Relaxed surfaces of GdLiHg14Be4Se20 (P1)

Miller indices refer to the conventional cell with roughly a = 9.4 Å, b = 9.4 Å, c = 11.9 Å, alpha = 90.0°, beta = 90.0°, gamma = 90.0°. A slab's termination, or an adsorbate's site, needn't be the most stable one. Unless it was free, the lattice is the bulk crystal's, which may come from another functional.

A (210) slab (12 Be, 3 Gd, 42 Hg, 3 Li and 60 Se atoms, net moment 21 μB), relaxed in r2SCAN+rVV10 with the first 40 atoms held:
120
Lattice="11.9264 0 0 -0.1028 20.7485 0 0 0 26.4845" pbc="T T F"
Se 1.082 12.531 11.926
Se 7.194 12.533 11.87
Hg 9.057 14.494 11.997
Se 1.511 16.88 12.028
Se 7.383 8.353 12.095
Hg 2.794 14.624 12.11
Be 8.868 18.673 12.11
Se 1.66 20.503 12.108
Se 7.607 20.523 12.055
Hg 2.933 2.194 12.249
Hg 8.963 6.241 12.222
Se 1.387 8.402 12.188
Gd 3.019 10.582 12.189
Hg 8.944 10.564 12.233
Be 2.881 18.613 12.227
Hg 8.895 2.22 12.268
Hg 2.865 6.223 12.291
Se 7.625 16.787 12.251
Se 1.193 4.136 12.358
Se 7.2 4.197 12.352
Se 10.111 18.692 13.99
Se 10.715 6.057 14.136
Hg -0.069 16.657 14.096
Se 4.085 18.591 14.094
Hg 5.924 20.424 14.057
Hg -0.1 20.693 14.086
Se 4.78 2.188 14.2
Be 5.958 4.088 14.194
Be 11.814 4.142 14.203
Hg 5.964 12.209 14.202
Se 4.359 14.378 14.242
Hg 5.832 16.557 14.183
Se 10.606 2.275 14.287
Se 4.6 5.894 14.261
Li -0.034 8.273 14.262
Se 10.379 14.457 14.289
Hg 6.1 8.061 14.371
Hg 11.767 12.197 14.392
Se 10.19 10.12 14.494
Se 4.291 10.161 14.614
Se 6.44 17.056 7.56
Se 7.046 0.157 7.653
Se 1.582 7.966 7.727
Se 7.526 7.968 7.723
Se 1.794 16.784 7.693
Se 1.725 20.477 7.718
Se 1.468 4.51 7.803
Se 7.513 4.499 7.817
Gd 3.886 18.504 7.939
Se 6.961 12.294 8.002
Se 1.112 12.484 8.078
Hg 2.38 2.164 8.21
Hg 2.397 10.302 8.437
Hg 8.5 2.176 8.5
Be 2.567 6.223 8.546
Be 8.557 6.242 8.526
Hg 2.688 14.549 8.51
Hg 8.24 18.812 8.534
Hg 8.539 10.153 8.566
Hg 8.83 13.703 8.707
Li 0.216 16.818 9.741
Hg 6.016 4.123 9.93
Hg 11.846 4.067 9.924
Se 4.181 6.161 9.943
Se 10.234 6.25 9.864
Hg 5.953 8.091 9.857
Hg 0.024 8.297 9.862
Se 10.793 14.514 9.945
Hg 0.169 20.256 9.869
Se 4.394 2.082 10.045
Se 4.649 10.497 9.952
Be 5.9 12.37 9.98
Be -0.042 12.529 9.964
Se 10.516 1.82 10.08
Se 10.596 10.646 10.08
Hg 6.247 16.461 10.07
Hg 5.826 20.676 10.087
Se 4.673 14.218 10.159
Se 10.138 18.444 10.217
Se 4.318 18.512 10.59
Se 7.416 4.209 15.934
Se 1.726 8.442 16.106
Se 1.008 4.186 16.19
Se 7.637 12.231 16.244
Se 7.392 20.717 16.243
Gd 2.933 2.203 16.31
Hg 9.248 6.268 16.293
Be 8.904 10.374 16.336
Se 1.693 12.137 16.299
Se 7.64 8.49 16.424
Se 1.2 16.442 16.442
Se 1.323 20.692 16.384
Hg 9.086 2.131 16.505
Hg 2.875 6.044 16.496
Be 2.956 10.269 16.483
Se 7.197 16.654 16.463
Hg 2.849 18.536 16.536
Hg 2.988 14.475 16.59
Hg 8.858 14.626 16.57
Hg 9.097 18.743 16.59
Hg 11.66 8.504 17.659
Hg 5.648 4.104 17.774
Hg 5.542 12.413 17.813
Hg 11.481 12.497 17.822
Be 5.544 16.497 17.824
Be 11.473 16.502 17.849
Hg 5.485 8.293 17.902
Hg 5.413 20.494 17.924
Li 11.583 20.54 18.216
Se 10.004 10.4 18.261
Se 4.035 10.392 18.397
Hg 10.859 4.113 18.535
Se 4.623 14.718 18.627
Se 10.511 14.729 18.624
Se 4.446 18.204 18.602
Se 10.584 18.285 18.582
Se 4.372 1.98 18.678
Se 4.325 6.13 18.712
Se 10.235 6.511 18.735
Se 10.197 1.748 18.811

A (210) slab (12 Be, 3 Gd, 42 Hg, 3 Li and 60 Se atoms, net moment 21 μB), relaxed in r2SCAN+rVV10 with the first 40 atoms held:
120
Lattice="11.9264 0 0 -0.1028 20.7485 0 0 0 26.289" pbc="T T F"
Se 10.153 10.377 11.87
Hg 5.966 12.108 11.937
Hg -0.028 8.342 11.976
Se 4.127 10.276 11.974
Hg -0.058 12.378 11.966
Se 10.654 18.491 12.016
Hg 6.005 3.894 12.082
Se 4.401 6.063 12.122
Hg 5.874 8.242 12.063
Se 4.719 14.621 12.08
Be 5.896 16.521 12.074
Be 11.753 16.575 12.083
Se 4.539 18.327 12.141
Li -0.096 20.707 12.142
Se 10.42 6.142 12.169
Se 10.545 14.709 12.167
Hg 11.809 3.882 12.272
Hg 6.039 20.495 12.251
Se 10.232 1.805 12.374
Se 4.332 1.845 12.494
Se 7.174 16.651 13.931
Se 1.063 16.649 13.986
Se 1.595 0.25 14.088
Se 7.69 3.892 14.115
Hg 9.038 18.612 14.057
Be 8.951 2.043 14.171
Se 1.744 3.872 14.168
Se 1.367 12.521 14.249
Se 7.364 12.472 14.155
Gd 2.999 14.701 14.25
Hg 2.775 18.742 14.171
Se 7.708 0.157 14.311
Be 2.964 1.982 14.287
Hg 2.914 6.312 14.31
Hg 8.876 6.338 14.328
Hg 8.943 10.359 14.283
Hg 8.924 14.682 14.293
Se 1.173 8.254 14.419
Se 7.18 8.316 14.412
Hg 2.845 10.341 14.351
Se 10.619 6.006 7.577
Se 4.298 14.456 7.62
Se 10.285 14.51 7.643
Se 4.154 18.667 7.595
Se 10.242 18.737 7.574
Se 10.42 2.45 7.796
Se 4.608 5.888 7.766
Se 4.653 2.391 7.855
Se 10.027 10.083 8.091
Se 4.073 10.22 8.123
Li 11.68 8.219 8.169
Hg 11.465 0.181 8.383
Be 11.44 4.245 8.414
Hg 11.296 12.248 8.388
Hg 5.446 20.699 8.442
Be 5.677 4.174 8.532
Hg 5.595 8.161 8.549
Hg 5.526 12.336 8.471
Hg 5.482 16.592 8.467
Hg 11.5 16.664 8.451
Hg 9.346 6.436 9.72
Hg 2.995 6.357 9.818
Se 1.129 4.285 9.878
Se 7.328 4.378 9.883
Se 1.562 8.521 9.917
Be 8.93 10.312 9.932
Se 1.618 12.139 9.939
Hg 3.004 14.39 9.922
Hg 2.952 18.546 9.95
Hg 9.031 18.641 9.926
Se 7.558 0.06 10.049
Be 2.927 10.272 10.023
Se 7.667 12.208 9.96
Hg 9.029 14.562 9.952
Se 1.525 0.008 10.111
Gd 3.007 2.286 10.069
Hg 9.037 2.356 10.054
Se 7.662 8.465 10.133
Se 7.278 16.593 10.311
Se 1.307 16.472 10.362
Se 10.314 2.173 16.017
Se 4.34 2.022 16.058
Se 4.773 6.319 16.219
Hg 0.109 0.09 16.257
Hg 6.234 3.936 16.283
Hg 0.213 4.239 16.301
Be 5.985 8.231 16.304
Be 11.872 8.261 16.329
Se 4.647 10.07 16.285
Se 10.72 10.162 16.257
Hg 6.001 16.37 16.308
Se 4.352 18.513 16.315
Se 10.402 18.605 16.339
Se 10.603 6.401 16.389
Hg 5.913 20.666 16.374
Hg 6.144 12.272 16.483
Li 0.023 12.386 16.469
Se 10.19 14.21 16.519
Hg 11.761 16.332 16.495
Se 4.236 14.3 16.684
Hg 8.556 1.83 17.848
Hg 8.657 10.378 17.791
Hg 2.577 10.623 17.805
Be 8.513 14.372 17.836
Hg 2.586 1.847 17.914
Hg 8.469 6.178 17.89
Be 2.485 14.384 17.955
Hg 2.343 18.504 18.001
Hg 8.37 18.454 17.964
Se 1.278 8.259 18.146
Se 7.018 8.32 18.257
Gd 3.207 6.422 18.435
Se 7.404 16.104 18.513
Se 1.62 4.241 18.606
Se 1.41 12.679 18.617
Se 1.424 16.156 18.598
Se 7.26 4.04 18.695
Se 7.562 12.592 18.658
Se 1.077 20.641 18.726
Se 7.124 20.584 18.761

A (1-20) slab (12 Be, 3 Gd, 42 Hg, 3 Li and 60 Se atoms, net moment 21 μB), relaxed in r2SCAN+rVV10 with the first 40 atoms held:
120
Lattice="11.9264 0 0 -0.0024 20.9017 0 0 0 26.3581" pbc="T T F"
Se 4.64 8.331 11.84
Se 10.249 16.458 11.917
Se 4.44 4.17 12.025
Se 10.754 8.456 12.003
Se 4.349 16.338 11.958
Se 10.459 4.123 12.104
Hg 9.138 6.415 12.132
Se 4.186 12.679 12.087
Be 2.981 14.546 12.102
Hg 2.904 10.302 12.161
Hg 9.002 10.37 12.179
Se 10.212 12.783 12.188
Be 8.969 14.663 12.162
Se 4.8 0.032 12.283
Hg 2.953 1.983 12.282
Hg 8.915 1.965 12.308
Hg 2.875 6.302 12.262
Hg 9.003 18.721 12.353
Gd 3.078 18.765 12.371
Se 10.623 20.847 12.371
Hg 6.025 12.723 13.92
Hg 6.139 8.228 14.008
Se 1.761 14.672 13.991
Se 7.707 14.725 14.011
Hg 11.826 16.568 13.994
Hg 6.022 16.758 14.006
Be 5.977 0.046 14.184
Be 11.833 0.037 14.238
Se 1.212 1.881 14.224
Hg 5.913 4.237 14.204
Li 0.005 8.339 14.219
Hg 0 12.695 14.189
Se 7.219 1.888 14.286
Hg 0.011 4.324 14.303
Se 1.426 10.412 14.341
Se 7.422 10.506 14.291
Se 1.141 19.036 14.319
Se 7.252 19.091 14.32
Se 7.706 6.17 14.427
Se 1.592 6.393 14.518
Se 4.564 16.708 7.549
Se 4.516 12.484 7.611
Se 10.752 16.774 7.592
Se 4.273 0.296 7.721
Se 10.576 12.502 7.696
Se 10.49 0.333 7.821
Se 10.279 3.906 7.79
Se 4.332 3.894 7.858
Se 4.882 8.383 8.046
Se 10.762 8.227 8.145
Hg 3.367 18.816 8.426
Hg 9.538 18.851 8.384
Be 9.437 2.069 8.52
Hg 3.295 14.6 8.514
Hg 9.475 14.784 8.477
Be 3.376 2.077 8.555
Hg 9.284 6.165 8.615
Hg 3.259 10.424 8.566
Hg 9.38 10.408 8.557
Gd 4.086 6.167 9.441
Hg 5.925 20.693 9.616
Hg 6.202 3.779 9.73
Hg 6.072 16.468 9.661
Hg 0.02 4.195 9.839
Se 7.783 1.822 9.881
Se 1.71 2.121 9.904
Be 6.044 8.451 9.916
Hg 5.794 12.491 9.906
Li 11.893 16.667 9.881
Hg 11.899 0.067 10.019
Se 1.352 6.534 10.015
Hg 11.831 12.685 10.003
Be 11.863 8.343 10.055
Se 1.197 10.237 10.095
Se 7.28 10.244 10.111
Se 7.491 18.707 10.065
Se 7.123 6.412 10.161
Se 1.436 18.731 10.178
Se 7.629 14.453 10.308
Se 1.56 14.715 10.389
Se 4.568 0.08 15.96
Se 10.149 8.171 16.039
Se 10.67 0.147 16.134
Se 4.3 8.034 16.074
Se 4.344 16.863 16.141
Se 4.146 4.312 16.21
Be 2.968 6.204 16.296
Se 4.717 12.675 16.347
Se 10.439 16.754 16.26
Se 10.229 4.472 16.371
Be 8.929 6.325 16.385
Hg 2.681 1.956 16.518
Hg 8.933 2.1 16.474
Gd 3.063 10.462 16.536
Se 10.518 12.515 16.452
Hg 2.893 14.726 16.497
Hg 8.899 14.669 16.539
Hg 9.022 19.046 16.479
Hg 2.757 19.105 16.589
Hg 8.902 10.389 16.655
Hg 0.282 8.259 17.573
Hg 6.243 4.269 17.727
Hg 6.336 8.45 17.733
Be 0.265 12.493 17.788
Be 6.318 12.603 17.766
Hg 6.312 16.66 17.826
Hg 6.366 20.888 17.849
Hg 0.436 4.188 17.925
Hg 0.509 16.657 18.039
Se 1.895 6.376 18.228
Se 7.746 6.356 18.242
Li 0.218 20.897 18.18
Se 1.15 10.658 18.509
Se 1.345 14.218 18.522
Se 7.154 10.776 18.591
Se 7.296 14.342 18.569
Se 7.474 2.185 18.674
Se 7.582 18.752 18.677
Se 1.526 2.054 18.792
Se 1.557 18.836 18.814

A (01-1) slab (8 Be, 2 Gd, 28 Hg, 2 Li and 40 Se atoms, net moment 14 μB), relaxed in r2SCAN+rVV10 with the first 32 atoms held:
80
Lattice="9.3199 0 0 -0.0506 15.1607 0 0 0 29.7441" pbc="T T F"
Se 0.075 11.22 11.99
Hg 7.287 12.89 12.173
Se 0.819 6.738 12.516
Se 1.678 3.249 12.708
Hg 8.52 8.827 12.663
Be 9.278 4.692 12.939
Hg 1.13 0.685 13.155
Se 3.752 10.082 13.17
Se 2.909 14.001 13.491
Li 1.881 11.706 13.674
Se 4.627 5.854 13.965
Hg 2.827 7.806 14.011
Se 5.449 1.521 14.177
Hg 3.63 3.406 14.503
Se 6.321 13.169 14.61
Be 4.629 14.653 14.733
Se 8.446 4.575 15.011
Hg 5.512 10.643 15.018
Se 7.663 8.981 15.192
Hg 6.703 6.568 15.462
Se 0.033 0.739 15.632
Se 0.791 11.451 15.924
Hg 7.205 2.248 15.976
Hg 8.48 13.456 16.204
Se 1.74 8.057 16.48
Be 0.003 9.512 16.63
Gd 1.111 5.384 16.764
Se 3.924 14.559 16.882
Se 3.098 3.487 17.126
Hg 1.948 0.971 17.418
Hg 2.68 12.236 17.54
Se 4.717 10.548 17.552
Se 8.513 10.229 7.732
Se 7.809 14.449 7.676
Se 0.028 6.424 8.108
Se 0.697 1.989 8.473
Hg 7.073 12.082 8.727
Hg 6.029 0.407 8.839
Se 1.766 13.783 8.853
Hg 8.852 4.159 9.231
Hg 7.769 8.07 9.223
Be 0.018 15.143 9.235
Se 3.86 5.27 9.321
Se 3.224 9.297 9.53
Gd 1.172 11.122 9.458
Hg 2.541 3.129 9.888
Hg 1.903 7.017 9.967
Se 4.517 1.3 10.538
Se 5.299 12.022 10.602
Hg 3.272 13.987 10.922
Be 4.642 9.897 11.111
Se 6.269 8.359 11.24
Hg 5.145 5.826 11.414
Se 8.541 15.124 11.366
Se 7.583 4.354 11.538
Hg 6.872 1.89 11.871
Se 5.511 6.115 17.843
Hg 3.871 8.159 18.187
Se 6.412 2.613 18.432
Be 4.722 4.137 18.55
Se 8.392 9.214 18.624
Se 7.648 13.605 18.757
Hg 5.568 0.078 18.911
Se -0.001 5.453 19.299
Hg 8.918 2.898 19.385
Hg 6.754 11.139 19.357
Be 0.189 14.14 19.646
Se 1.104 0.917 19.984
Hg 6.749 6.779 19.982
Hg 1.166 9.417 19.973
Se 1.399 12.384 19.994
Se 4.087 4.45 20.622
Li 2.073 5.866 20.707
Se 3.195 8.227 20.876
Hg 3.683 12.694 21.007
Hg 4.023 2.051 21.106
Be 5.116 9.134 21.548
Se 4.972 14.991 21.5
Se 5.626 11.205 21.74
Se 6.662 7.847 22.192

A (10-1) slab (8 Be, 2 Gd, 28 Hg, 2 Li and 40 Se atoms, net moment 14 μB), relaxed in r2SCAN+rVV10 with the first 33 atoms held:
80
Lattice="9.3069 0 0 0.1291 15.1201 0 0 0 29.8503" pbc="T T F"
Be 4.64 0.513 12.036
Se 6.511 14.204 12.239
Hg 3.736 4.493 12.314
Se 5.473 2.53 12.601
Gd 2.7 8.805 12.855
Hg 2.164 12.685 13.03
Se 4.64 6.909 13.095
Se 2.957 0.007 13.424
Se 4.172 11.02 13.632
Hg 0.873 1.743 13.702
Be 9.344 5.642 13.942
Se 1.738 4.214 14.091
Hg 8.36 9.717 14.357
Se 0.832 7.681 14.547
Hg 7.577 13.788 14.625
Se 0.237 12.051 14.809
Hg 6.567 2.897 15.041
Se 7.599 5.276 15.245
Li 5.68 6.892 15.387
Se 8.443 1.008 15.501
Be 4.848 10.965 15.787
Hg 4.066 14.874 15.837
Se 6.301 9.293 15.882
Se 5.712 12.933 16.353
Hg 2.709 4.098 16.578
Se 4.615 2.175 16.667
Hg 2.232 7.964 16.934
Se 3.101 10.468 17.12
Se 4.127 6.197 17.248
Hg 0.99 12.151 17.355
Be 0.056 1.01 17.527
Se 1.88 14.674 17.589
Hg 8.399 5.158 17.723
Se 8.005 14.949 7.72
Hg 8.033 12.487 7.844
Se 8.399 10.088 8.155
Li 5.711 1.05 8.311
Se 6.187 3.541 8.355
Se 6.098 6.9 8.771
Hg 5.4 9.295 8.866
Be 4.901 5.091 9.02
Se 5.126 11.798 9.026
Se 2.873 4.88 9.739
Hg 2.898 12.696 9.771
Se 3.946 0.226 9.923
Hg 2.541 2.337 9.962
Se 1.956 9.035 10.145
Be 9.34 10.306 10.131
Hg 8.229 14.766 10.287
Hg 7.285 3.13 10.612
Hg 0.845 6.839 10.641
Se 0.63 12.437 10.791
Se 0.16 1.76 11.129
Hg 6.585 7.364 11.388
Hg 6.016 11.674 11.641
Se 7.805 9.749 11.725
Se 8.466 5.478 11.866
Se 0.789 3.069 18.11
Hg 7.124 8.843 18.335
Se 0.114 7.45 18.482
Se 7.659 0.557 18.937
Hg 6.777 13.234 18.918
Se 8.567 11.259 19.059
Hg 5.308 2.06 19.159
Se 6.259 4.667 19.341
Be 4.587 6.304 19.46
Hg 3.938 10.261 19.719
Gd 3.139 14.313 20.112
Se 5.501 8.183 20.202
Hg 2.051 3.377 20.475
Hg 1.687 7.708 20.65
Be 0.614 11.545 20.695
Se 5.067 12.479 20.71
Se 3.174 5.664 21.041
Hg 9.077 0.457 21.144
Hg 7.759 3.837 21.106
Se 3.92 1.551 21.244
Se 1.894 10.074 21.555
Se 1.108 13.379 21.776
Se 0.138 2.681 22.455

A (100) slab (8 Be, 2 Gd, 28 Hg, 2 Li and 40 Se atoms, net moment 14 μB), relaxed in r2SCAN+rVV10 with the first 48 atoms held:
80
Lattice="9.3069 0 0 0.0533 11.9263 0 0 0 34.5026" pbc="T T F"
Se 0.832 1.12 12.044
Se 0.833 7.232 11.995
Hg 5.946 6.115 12.221
Li 5.733 11.908 12.219
Hg 8.453 9.103 12.989
Hg 8.36 2.84 13.149
Se 4.181 10.213 13.256
Se 4.172 4.314 13.381
Hg 2.164 5.996 13.934
Se 6.301 1.566 14.089
Hg 2.286 11.798 14.098
Se 6.511 7.679 14.247
Se 0.237 4.4 14.943
Be 4.848 2.942 15.045
Be 4.769 8.93 14.968
Se 0.214 10.419 15.02
Se 3.086 7.676 15.749
Se 3.101 1.73 15.787
Hg 7.476 11.907 15.836
Hg 7.577 5.882 15.869
Se 5.712 4.143 16.703
Se 5.602 10.17 16.656
Hg 0.99 2.91 17.01
Hg 1.002 8.871 17.038
Hg 4.066 5.989 17.493
Hg 3.865 11.892 17.64
Se 8.603 1.176 17.979
Se 8.572 7.183 18.001
Se 1.88 4.752 18.75
Hg 6.696 8.955 18.804
Hg 6.716 2.857 18.856
Se 1.867 10.578 18.867
Be 0.185 5.937 19.598
Se 4.745 7.384 19.638
Be 0.167 11.794 19.63
Se 4.716 1.388 19.744
Se 7.728 10.702 20.431
Se 7.903 4.587 20.469
Gd 2.776 3.029 20.724
Hg 2.838 8.953 20.754
Se 0.909 7.212 21.315
Se 0.908 1.1 21.364
Hg 6.022 6.095 21.541
Li 5.809 11.888 21.538
Hg 8.529 9.083 22.309
Hg 8.436 2.82 22.469
Se 4.257 10.194 22.576
Se 4.247 4.294 22.701
Hg 5.369 10.551 8.013
Se 8.476 6.921 8.548
Se 8.414 0.95 8.576
Hg 0.624 2.854 8.798
Hg 0.692 8.824 8.786
Se 1.978 4.808 9.472
Se 2.003 10.743 9.537
Hg 6.683 8.562 9.798
Hg 6.67 2.498 10.026
Se 4.595 7.102 10.147
Se 4.522 1.185 10.163
Be 0.159 5.912 10.296
Be 0.14 11.746 10.306
Se 7.814 4.56 11.135
Se 7.649 10.642 11.076
Hg 3.013 8.865 11.329
Gd 2.863 2.933 11.404
Se 6.401 1.562 23.241
Hg 1.979 5.813 23.277
Hg 2.088 11.663 23.597
Se 6.584 7.587 23.664
Be 4.569 8.498 23.835
Be 4.974 2.786 24.304
Se 0.436 4.087 24.486
Se 0.071 10.229 24.56
Hg 7.519 5.311 24.744
Hg 7.16 11.469 24.902
Se 2.944 7.748 25.033
Se 3.488 1.308 25.223
Hg 4.246 5.796 25.788
Se 5.752 3.882 26.131
Se 4.945 11.589 26.199

A (011) slab (8 Be, 2 Gd, 28 Hg, 2 Li and 40 Se atoms, net moment 14 μB), relaxed in r2SCAN+rVV10 with the first 33 atoms held:
80
Lattice="9.3199 0 0 0.1008 15.0949 0 0 0 29.8152" pbc="T T F"
Se 6.447 10.39 12.122
Hg 8.606 12.005 12.231
Se 5.551 6.141 12.33
Be 0.009 1.003 12.586
Se 7.823 14.561 12.631
Gd 1.162 4.882 12.844
Se 8.497 2.985 13.203
Li 2.007 9.126 13.314
Se 0.201 7.374 13.376
Hg 2.806 13.005 13.739
Se 1.729 0.428 13.93
Se 0.918 11.246 14.109
Hg 3.681 2.208 14.214
Be 4.82 6.259 14.458
Hg 5.639 10.171 14.672
Se 3.148 4.771 14.772
Se 3.879 8.242 14.767
Hg 6.87 14.298 15.043
Se 4.843 12.606 15.38
Hg 7.255 3.355 15.695
Se 6.483 5.828 15.868
Hg 8.647 7.446 15.861
Se 5.5 1.434 15.963
Be 0.129 11.46 16.161
Se 7.789 9.936 16.327
Hg 1.18 0.239 16.525
Se 8.702 13.467 16.763
Se 0.083 2.655 17.075
Hg 2.953 8.504 17.179
Hg 1.999 4.444 17.285
Se 1.866 10.961 17.536
Se 0.945 6.795 17.851
Hg 3.934 12.792 17.867
Se 4.543 6.757 7.609
Hg 5.164 9.098 7.918
Se 6.324 0.176 8.275
Se 5.24 11.468 8.527
Se 7.449 4.267 8.833
Hg 7.531 13.078 8.76
Hg 8.213 1.836 9.133
Se 8.461 7.648 9.212
Be 9.039 5.572 9.407
Se 9.386 11.587 9.551
Hg 1.278 8.71 9.952
Se 1.729 5.156 10.106
Hg 4.469 6.73 10.104
Hg 2.031 12.969 10.198
Se 0.807 0.699 10.445
Hg 2.469 2.645 10.48
Be 4.824 11.013 10.641
Hg 5.766 0.061 10.878
Se 3.361 9.342 11.125
Hg 6.868 4.018 11.408
Se 4.199 13.065 11.411
Se 4.734 2.338 11.664
Hg 7.466 7.992 11.785
Be 4.684 1.529 18.06
Se 2.996 0.097 18.408
Hg 5.914 5.19 18.635
Se 5.023 7.804 18.68
Se 3.947 3.512 18.76
Hg 6.975 9.619 18.883
Se 6.559 1.124 19.293
Hg 7.872 13.762 19.298
Se 5.72 11.919 19.577
Hg 8.843 2.849 19.754
Be 0.079 6.795 19.984
Gd 0.965 10.868 20.241
Se 7.855 5.22 20.291
Hg 3.499 8.114 20.674
Se 8.576 8.745 20.701
Li 2.087 14.686 20.816
Hg 5.262 0.051 21.103
Hg 2.019 4.034 21.284
Be 4.367 11.973 21.284
Se 9.379 13.216 21.259
Se 1.029 1.783 21.566
Se 1.683 6.487 21.552
Se 3.107 10.364 21.94
Se 3.927 13.714 22.44

A (-111) slab (8 Be, 2 Gd, 28 Hg, 2 Li and 40 Se atoms, net moment 14 μB), relaxed in r2SCAN+rVV10 with the first 30 atoms held:
80
Lattice="13.2246 0 0 -6.5833 13.584 0 0 0 26.6101" pbc="T T F"
Hg 10.713 3.194 11.533
Se 1.741 1.33 11.77
Se -1.646 11.73 11.845
Be 6.598 13.508 11.775
Hg -1.116 7.186 12.077
Se 0.709 9.059 12.236
Hg -3.934 10.499 12.185
Se 5.988 2.377 12.401
Se 3.357 5.397 12.367
Hg 1.255 3.816 12.732
Hg 4.183 0.464 12.78
Se 1.758 12.374 13.101
Be -0.02 10.991 13.162
Hg 2.611 7.677 13.448
Se 7.205 6.452 13.548
Se 4.818 9.211 13.534
Hg 5.35 4.542 13.901
Se 5.926 13.413 13.877
Hg 7.8 1.223 13.961
Se 9.922 2.884 14.027
Hg 4.05 11.673 14.343
Be 6.598 8.353 14.556
Se 8.319 9.814 14.564
Se -1.555 6.601 14.761
Gd 9.234 5.312 15.049
Li 11.927 1.895 15.184
Se 0.458 3.714 15.202
Se 3.366 0.268 15.297
Se -0.662 10.725 15.291
Hg -5.404 12.364 15.328
Se -1.594 6.23 7.586
Se 0.809 3.443 7.717
Se 3.392 0.069 7.826
Se -0.667 10.361 7.91
Se 1.766 6.699 8.593
Hg 9.853 5.01 8.708
Se 5.224 3.589 8.823
Be 0.079 5.342 8.779
Hg -0.599 1.897 8.998
Hg -2.072 8.665 9.036
Hg 1.322 9.226 9.134
Se 7.059 0.717 9.167
Hg -4.75 12.464 9.247
Li -1.238 12.464 9.214
Gd 2.872 2.334 9.313
Se 5.881 7.645 9.28
Se 3.435 10.778 9.311
Hg 3.974 5.789 9.56
Be 6.618 2.539 10.19
Hg 2.044 12.693 10.257
Se 8.38 3.995 10.437
Se 11.336 0.669 10.692
Hg 7.464 6.491 10.842
Hg 4.83 9.361 10.936
Se -0.522 4.867 10.982
Se 7.073 11.464 11
Se -3.45 8.028 11.091
Hg -2.692 8.789 15.883
Se 1.723 7.209 16.01
Hg -0.86 13.219 16.125
Be -0.041 5.707 16.157
Hg 1.502 9.94 16.25
Hg 2.53 2.561 16.344
Se 4.87 4.036 16.484
Hg 4.109 6.762 16.59
Se 6.462 7.695 16.725
Se 7.565 1.209 16.764
Be 6.806 3.234 16.973
Se 3.808 10.582 17.018
Hg 3.985 13.004 17.426
Se 8.692 4.155 17.59
Hg 6.978 10.001 17.666
Se 11.613 1.583 17.811
Se -5.384 12.314 18.099
Se -0.839 5.899 18.179
Hg 9.166 6.556 18.19
Be 0.26 0.672 18.253
Se -3.474 8.936 18.405
Hg 0.474 3.951 18.778
Se 1.898 1.929 18.954
